Relaxed point defects in LiTeBO5 (P21/c)

Each is one defect in a periodic cell, named by the atoms that it adds and removes. Nearby atoms may have rearranged, and its site needn't be the most stable one. Unless it was free, the lattice is the bulk crystal's, which may come from another functional.

One O vacancy (B12Li12O59Te12), relaxed in r2SCAN:
95
Lattice="-6.5127 7.7014 -0.0091 -3.2453 -7.7014 -6.1929 -9.7579 -23.1041 -6.202" pbc="T T T"
B -12.183 -26.364 -10.857
B -15.438 -22.499 -10.852
Li -12.567 -23.907 -10.369
O -13.162 -19.483 -10.228
O -9.932 -23.368 -10.106
O -14.766 -21.536 -9.908
O -11.51 -25.516 -9.83
Te -12.999 -21.121 -9.294
Te -16.241 -17.401 -9.274
Te -9.711 -17.366 -9.251
Te -12.97 -13.458 -9.255
O -7.956 -16.929 -8.687
O -11.241 -12.947 -8.671
O -11.242 -20.747 -8.641
O -14.5 -16.92 -8.647
O -12.801 -22.862 -8.471
O -12.807 -15.15 -8.451
O -16.047 -18.988 -8.25
O -9.527 -19.01 -8.33
Li -10.231 -14.58 -8.102
O -13.826 -12.651 -7.751
O -10.53 -8.756 -7.84
O -10.596 -24.245 -7.742
O -13.817 -20.36 -7.738
B -10.554 -19.816 -7.688
O -10.551 -16.492 -7.746
B -7.295 -15.964 -7.735
B -13.824 -15.95 -7.746
O -7.289 -12.638 -7.697
B -10.575 -12.009 -7.673
Li -10.803 -22.349 -7.471
Li -14.141 -18.454 -7.356
Li -13.97 -10.753 -7.299
O -8.361 -15.095 -7.16
Li -7.857 -10.716 -7.227
O -14.844 -15.141 -7.08
O -8.296 -7.491 -7.029
O -11.55 -19.023 -6.942
O -11.527 -11.196 -6.917
O -9.912 -5.495 -6.856
O -9.917 -20.782 -6.752
O -13.133 -16.855 -6.781
O -9.923 -13.027 -6.764
O -5.021 -11.402 -6.849
O -6.636 -9.194 -6.755
O -13.172 -9.104 -6.791
Te -11.367 -17.269 -6.196
Te -14.638 -13.488 -6.186
Te -8.163 -13.495 -6.188
Te -4.864 -9.626 -6.17
Te -8.142 -5.782 -6.193
Te -11.303 -9.406 -6.118
O -9.384 -10.095 -5.686
O -12.855 -13.877 -5.616
O -6.374 -6.193 -5.593
O -9.612 -17.647 -5.52
O -6.38 -13.964 -5.541
O -14.477 -11.723 -5.473
O -7.981 -4.027 -5.478
O -9.624 -2.252 -5.503
O -4.682 -7.9 -5.353
O -11.163 -15.612 -5.296
O -7.829 -11.843 -5.326
Li -11.761 -12.269 -5.116
Li -5.3 -12.314 -5.055
Li -8.428 -8.529 -4.96
Li -5.295 -4.6 -5.02
B -8.855 -10.974 -4.685
B -8.943 -3.269 -4.658
O -5.696 -2.72 -4.657
O -8.921 -14.306 -4.618
O -12.234 -10.483 -4.591
O -5.673 -10.434 -4.622
B -5.688 -7.108 -4.625
O -8.963 -6.617 -4.644
O -8.921 1.136 -4.615
B -12.513 -6.877 -4.36
Li -9.261 -0.769 -4.195
O -9.969 -4.153 -4.057
O -3.464 -4.098 -4.038
O -6.679 -7.927 -3.906
O -6.668 -0.187 -3.921
O -8.203 -10.073 -3.684
O -11.509 -6.2 -3.73
O -5.024 -6.139 -3.721
O -8.255 -2.419 -3.676
Te -3.258 -5.719 -3.076
Te -6.488 -1.926 -3.112
O -4.695 -1.517 -2.496
O -8.003 2.447 -2.527
O -9.579 0.241 -2.337
O -6.28 -3.565 -2.164
Li -6.936 0.816 -2.116
B -4.043 -0.582 -1.563
B -7.324 3.261 -1.492
